Relaxed point defects in GdLuAl2O6 (Pmn21)

Each is one defect in a periodic cell, named by the atoms that it adds and removes. Nearby atoms may have rearranged, and its site needn't be the most stable one. Unless it was free, the lattice is the bulk crystal's, which may come from another functional.

One interstitial H atom (Al4Gd2HLu2O12, net moment 13 μB), relaxed in r2SCAN with the lattice free:
21
Lattice="0.0001 -0.0392 -5.1811 0.0001 -5.4712 -10.4026 -7.3919 -0.0001 -0.0001" pbc="T T T"
Gd -3.695 -4.35 -12.998
O -5.892 -5.122 -11.883
O -1.497 -5.122 -11.883
H -3.695 -5.286 -11.019
O -3.695 -3.801 -10.708
Al -5.581 -4.023 -10.321
Al -1.808 -4.023 -10.321
O -7.391 -4.152 -9.834
O -5.259 -2.903 -8.815
O -2.131 -2.903 -8.815
Lu -7.391 -3.675 -7.662
O -3.695 -1.309 -7.324
O -5.886 -2.443 -6.22
O -1.504 -2.443 -6.22
Gd -7.391 -1.027 -5.183
Lu -3.695 -1.638 -4.976
O -5.201 -0.192 -4.067
O -2.188 -0.192 -4.067
O -7.391 -1.413 -2.937
Al -5.544 -1.284 -2.528
Al -1.846 -1.284 -2.528
